Relaxed structures: Ni(111) on Ti-ended Ti2SC(0001) (211 MAX structure)

The metal film is strained to fit the substrate, and the learned potential PET-MAD placed it. DFT then relaxed the substrate's upper half and the film's two nearest planes, with the rest of the film rigid.

The substrate's slab alone (14 C, 14 S and 28 Ti atoms), relaxed in r2SCAN+rVV10:
56
Lattice="1.5977 -8.302 0 7.9886 -2.7673 0 0 0 28.6624" pbc="T T F"
S 7.988 -10.147 5.5
S 3.195 -7.38 5.5
S 6.391 -7.38 5.5
S 1.597 -4.612 5.5
S 4.793 -4.612 5.5
S 7.988 -4.612 5.5
S 3.195 -1.845 5.5
Ti 6.39 -9.224 7.005
Ti 1.597 -6.457 7.005
Ti 4.792 -6.457 7.005
Ti 7.988 -6.457 7.005
Ti 3.194 -3.69 7.005
Ti 6.39 -3.69 7.005
Ti 1.597 -0.922 7.005
C 4.793 -8.302 8.258
C 7.988 -8.302 8.258
C 3.195 -5.535 8.258
C 6.391 -5.535 8.258
C 1.597 -2.767 8.258
C 4.793 -2.767 8.258
C 0 0 8.258
Ti 7.989 -10.147 9.351
Ti 3.195 -7.38 9.351
Ti 6.391 -7.38 9.351
Ti 1.598 -4.612 9.351
Ti 4.793 -4.612 9.351
Ti 7.989 -4.612 9.351
Ti 3.195 -1.845 9.351
S 6.391 -9.224 11.041
S 1.598 -6.457 11.041
S 4.793 -6.457 11.041
S 7.989 -6.457 11.041
S 3.195 -3.69 11.041
S 6.391 -3.69 11.041
S 1.598 -0.922 11.041
Ti 7.989 -10.147 12.718
Ti 3.196 -7.38 12.718
Ti 6.391 -7.38 12.718
Ti 1.598 -4.612 12.718
Ti 4.793 -4.612 12.718
Ti 7.989 -4.612 12.718
Ti 3.196 -1.845 12.718
C 4.793 -8.302 13.901
C 7.989 -8.302 13.901
C 3.195 -5.535 13.901
C 6.391 -5.535 13.901
C 1.598 -2.768 13.901
C 4.793 -2.768 13.901
C 0 0 13.901
Ti 6.39 -9.225 14.904
Ti 1.597 -6.458 14.904
Ti 4.793 -6.457 14.904
Ti 7.988 -6.457 14.904
Ti 3.195 -3.69 14.904
Ti 6.39 -3.69 14.904
Ti 1.597 -0.923 14.904

The strained film alone (48 Ni atoms), relaxed in r2SCAN+rVV10:
48
Lattice="1.5977 -8.302 0 7.9886 -2.7673 0 0 0 28.6624" pbc="T T F"
Ni 6.506 -8.742 17.173
Ni 8.903 -8.281 17.173
Ni 2.512 -7.359 17.173
Ni 4.909 -6.897 17.173
Ni 7.305 -6.436 17.173
Ni 3.311 -5.053 17.173
Ni 5.708 -4.591 17.173
Ni 8.104 -4.13 17.173
Ni 1.713 -3.208 17.173
Ni 4.11 -2.746 17.173
Ni 6.506 -2.285 17.173
Ni 2.512 -0.902 17.173
Ni 9.17 -9.664 19.162
Ni 5.176 -8.281 19.162
Ni 7.573 -7.819 19.162
Ni 3.578 -6.436 19.162
Ni 5.975 -5.975 19.162
Ni 8.372 -5.513 19.162
Ni 1.981 -4.591 19.162
Ni 4.377 -4.13 19.162
Ni 6.774 -3.669 19.162
Ni 2.78 -2.285 19.162
Ni 5.176 -1.824 19.162
Ni 1.182 -0.44 19.162
Ni 7.839 -9.203 21.161
Ni 3.845 -7.82 21.161
Ni 6.242 -7.359 21.161
Ni 8.638 -6.897 21.161
Ni 2.247 -5.975 21.161
Ni 4.644 -5.514 21.161
Ni 7.04 -5.052 21.161
Ni 3.046 -3.669 21.161
Ni 5.443 -3.208 21.161
Ni 7.839 -2.746 21.161
Ni 1.448 -1.824 21.161
Ni 3.845 -1.363 21.161
Ni 6.508 -8.742 23.163
Ni 8.904 -8.281 23.163
Ni 2.514 -7.358 23.163
Ni 4.91 -6.897 23.163
Ni 7.307 -6.436 23.163
Ni 3.312 -5.052 23.163
Ni 5.709 -4.591 23.163
Ni 8.106 -4.13 23.163
Ni 1.715 -3.207 23.163
Ni 4.111 -2.746 23.163
Ni 6.508 -2.285 23.163
Ni 2.514 -0.901 23.163
